Relaxed structures: Fm-3m Al(111) on P-6m2 MoC(10-10)

6 cells of Al(111) on 5 of MoC(10-10), with [10-1] along [0001]; the film is strained by +0.2% and −0.5% in the plane and +0.3% along its normal. The learned potential PET-MAD placed the film on the substrate, for up to three pairs of terminations. DFT then relaxed up to 6 Å on each side of the interface, with the rest of the substrate held and the rest of the film rigid, and the same atoms of each slab alone.

The interface (Al36C25Mo25), relaxed in r2SCAN+rVV10:
86
Lattice="2.8197 0 0 0 14.5438 0 0 0 38.4" pbc="T T F"
Mo 2.819 2.904 7.256
Mo 2.819 5.813 7.256
Mo 2.819 8.722 7.256
Mo 2.819 11.63 7.256
Mo 2.819 14.539 7.256
C 1.408 1.449 7.956
C 1.408 4.358 7.956
C 1.408 7.267 7.956
C 1.408 10.175 7.956
C 1.408 13.084 7.956
Mo 2.819 1.454 9.681
Mo 2.819 4.363 9.681
Mo 2.819 7.271 9.681
Mo 2.819 10.18 9.681
Mo 2.819 13.089 9.681
C 1.405 0 10.524
C 1.405 2.909 10.524
C 1.405 5.817 10.524
C 1.405 8.726 10.524
C 1.405 11.635 10.524
Mo 0 0 12.2
Mo 0 2.909 12.2
Mo 0 5.817 12.2
Mo 0 8.726 12.2
Mo 0 11.635 12.2
C 1.41 1.454 13.039
C 1.41 4.363 13.039
C 1.41 7.272 13.039
C 1.41 10.181 13.039
C 1.41 13.09 13.039
Mo 0 1.456 14.716
Mo 0 4.358 14.708
Mo 0.001 7.277 14.706
Mo 0.001 10.179 14.716
Mo 0 13.089 14.715
C 1.41 0.003 15.543
C 1.41 5.816 15.515
C 1.41 11.632 15.542
C 1.41 2.907 15.551
C 1.41 8.728 15.553
Mo 0 0.008 17.21
Mo 0 2.925 17.221
Mo 0 5.823 17.177
Mo 0 8.708 17.224
Mo 0 11.628 17.208
C 1.41 4.397 18
C 1.41 7.244 18.015
C 1.41 13.097 18.027
C 1.41 1.46 18.11
C 1.41 10.161 18.115
Al 1.41 5.811 19.543
Al 0 13.077 19.527
Al 0.001 1.133 19.648
Al 1.411 3.271 19.645
Al 0.001 10.542 19.607
Al 1.411 8.389 19.679
Al 0.003 4.49 21.794
Al 1.413 11.751 21.808
Al 1.413 2.005 21.988
Al 1.413 6.912 21.989
Al 0.003 9.31 21.979
Al 0.003 14.165 21.966
Al 1.413 0.399 24.24
Al 0.003 2.823 24.24
Al 1.413 5.247 24.24
Al 0.003 7.671 24.24
Al 1.413 10.095 24.24
Al 0.003 12.519 24.24
Al 0.003 1.207 26.542
Al 1.413 3.631 26.542
Al 0.003 6.055 26.542
Al 1.413 8.479 26.542
Al 0.003 10.903 26.542
Al 1.413 13.327 26.542
Al 1.416 2.009 28.841
Al 0.006 4.433 28.841
Al 1.416 6.857 28.841
Al 0.006 9.281 28.841
Al 1.416 11.705 28.841
Al 0.006 14.129 28.841
Al 1.414 0.393 31.162
Al 0.005 2.817 31.162
Al 1.414 5.241 31.162
Al 0.005 7.665 31.162
Al 1.414 10.089 31.162
Al 0.005 12.513 31.162

The strained slab of Fm-3m Al(111) alone (Al36), relaxed in r2SCAN+rVV10:
36
Lattice="2.8197 0 0 0 14.5438 0 0 0 25.6" pbc="T T F"
Al 0.007 1.21 7.013
Al 1.417 3.634 7.013
Al 0.007 6.058 7.013
Al 1.417 8.482 7.013
Al 0.007 10.905 7.013
Al 1.417 13.329 7.013
Al 1.416 2.008 9.357
Al 0.006 4.432 9.357
Al 1.416 6.856 9.357
Al 0.006 9.28 9.357
Al 1.416 11.704 9.357
Al 0.006 14.128 9.357
Al 1.416 0.38 11.648
Al 0.007 2.804 11.648
Al 1.416 5.228 11.648
Al 0.007 7.652 11.648
Al 1.416 10.076 11.648
Al 0.007 12.5 11.648
Al 0.007 1.188 13.95
Al 1.416 3.612 13.95
Al 0.007 6.036 13.95
Al 1.416 8.46 13.95
Al 0.007 10.884 13.95
Al 1.416 13.308 13.95
Al 1.419 1.99 16.249
Al 0.01 4.414 16.249
Al 1.419 6.838 16.249
Al 0.01 9.262 16.249
Al 1.419 11.686 16.249
Al 0.01 14.11 16.249
Al 1.418 0.374 18.57
Al 0.008 2.798 18.57
Al 1.418 5.222 18.57
Al 0.008 7.646 18.57
Al 1.418 10.07 18.57
Al 0.008 12.494 18.57
